Relaxed structures: I41/a SrWO4(001) on I-42d CaGeN2(001)

1 cell of SrWO4(001) on 1 of CaGeN2(001), with [100] along [010]; the film is strained by +0.5% and +0.5% in the plane and −1.0% along its normal. The learned potential PET-MAD placed the film on the substrate, for up to three pairs of terminations. DFT then relaxed up to 6 Å on each side of the interface, with the rest of the substrate held and the rest of the film rigid, and the same atoms of each slab alone.

The interface (11 Ca, 11 Ge, 22 N, 28 O, 7 Sr and 7 W atoms), relaxed in r2SCAN+rVV10:
86
Lattice="5.4352 0 0 0 5.4352 0 0 0 53.76" pbc="T T F"
N 0.778 1.96 6.896
Ca 2.791 2.735 7.281
Ge 0.262 0.447 7.57
N 1.355 4.582 8.281
N 4.088 0.88 8.372
Ca 0.104 2.784 9.217
Ge 2.734 5.411 9.24
N 3.634 4.009 10.059
N 1.813 1.285 10.196
Ca 5.413 0.003 11.021
Ge 2.728 2.687 11.014
N 4.066 1.784 11.936
N 1.351 3.634 11.863
Ca 2.718 0 12.78
Ge 0 2.718 12.78
N 0.928 1.359 13.664
N 4.507 4.076 13.664
Ge 0 0 14.547
Ca 2.718 2.718 14.547
N 4.076 0.928 15.43
N 1.359 4.507 15.43
Ge 2.718 0 16.314
Ca 0 2.718 16.314
N 1.789 1.359 17.197
N 3.646 4.076 17.197
Ca 0 0 18.081
Ge 2.718 2.718 18.081
N 4.076 1.789 18.964
N 1.359 3.646 18.964
Ca 2.718 0 19.847
Ge 0 2.718 19.847
N 4.5 4.082 20.696
N 0.917 1.369 20.763
Ca 2.72 2.734 21.611
Ge 5.404 5.426 21.612
N 4.009 0.91 22.428
N 1.303 4.513 22.535
Ca 0.061 2.62 23.369
Ge 2.689 5.419 23.37
N 3.615 4.051 24.199
N 1.854 1.405 24.269
Ge 3.136 2.481 25.013
Ca 5.394 5.334 25.463
N 4.59 1.951 25.823
O 1.448 0.362 27.244
O 4.053 4.515 27.343
Sr 5.297 2.371 28.192
W 2.701 5.128 28.309
O 1.903 3.742 29.127
O 3.391 1.022 29.296
O 0.686 0.923 30.185
O 4.538 3.885 30.2
Sr 2.59 2.427 31.195
W 5.311 5.142 31.206
O 4.043 0.511 32.18
O 1.157 4.343 32.166
O 1.112 1.599 33.128
O 4.078 3.254 33.127
W 5.311 2.426 34.122
Sr 2.593 5.145 34.122
O 4.481 1.194 35.118
O 0.701 3.665 35.114
O 1.762 1.195 36.058
O 3.418 3.665 36.06
W 2.593 2.427 37.053
Sr 5.311 5.146 37.053
O 3.83 1.6 38.046
O 1.36 3.255 38.049
O 1.36 0.537 38.986
O 3.83 4.317 38.987
Sr 5.311 2.427 39.982
W 2.594 5.144 39.982
O 3.419 0.947 40.973
O 1.763 3.912 40.977
O 0.666 0.975 41.948
O 4.516 3.881 41.949
Sr 2.593 2.428 42.936
W 5.31 5.145 42.929
O 4.047 0.522 43.899
O 1.137 4.332 43.9
O 1.173 1.555 44.886
O 4.008 3.296 44.893
W 5.309 2.424 45.802
Sr 2.591 5.144 45.841
O 4.458 1.239 46.796
O 0.73 3.6 46.799

The strained slab of I41/a SrWO4(001) alone (28 O, 7 Sr and 7 W atoms), relaxed in r2SCAN+rVV10:
42
Lattice="5.4352 0 0 0 5.4352 0 0 0 33.6" pbc="T T F"
O 1.4 0.538 7.066
O 3.739 4.282 7.066
Sr 5.289 2.411 8.017
W 2.57 5.128 8.078
O 3.45 0.991 8.989
O 1.692 3.832 8.992
O 0.675 0.953 9.945
O 4.468 3.869 9.944
Sr 2.573 2.409 10.931
W 5.291 5.127 10.919
O 4.033 0.485 11.909
O 1.113 4.332 11.907
O 1.091 1.58 12.876
O 4.056 3.235 12.875
W 5.29 2.407 13.87
Sr 2.571 5.125 13.87
O 4.459 1.175 14.865
O 0.68 3.645 14.862
O 1.741 1.175 15.806
O 3.396 3.645 15.807
W 2.572 2.408 16.801
Sr 5.289 5.126 16.8
O 3.808 1.581 17.794
O 1.339 3.235 17.797
O 1.339 0.517 18.734
O 3.808 4.297 18.735
Sr 5.289 2.407 19.729
W 2.572 5.125 19.73
O 3.397 0.928 20.721
O 1.741 3.892 20.725
O 0.645 0.955 21.696
O 4.494 3.862 21.696
Sr 2.571 2.409 22.684
W 5.288 5.126 22.677
O 4.025 0.502 23.647
O 1.115 4.312 23.648
O 1.151 1.536 24.634
O 3.986 3.277 24.641
W 5.287 2.404 25.55
Sr 2.569 5.124 25.589
O 4.437 1.22 26.544
O 0.709 3.58 26.547
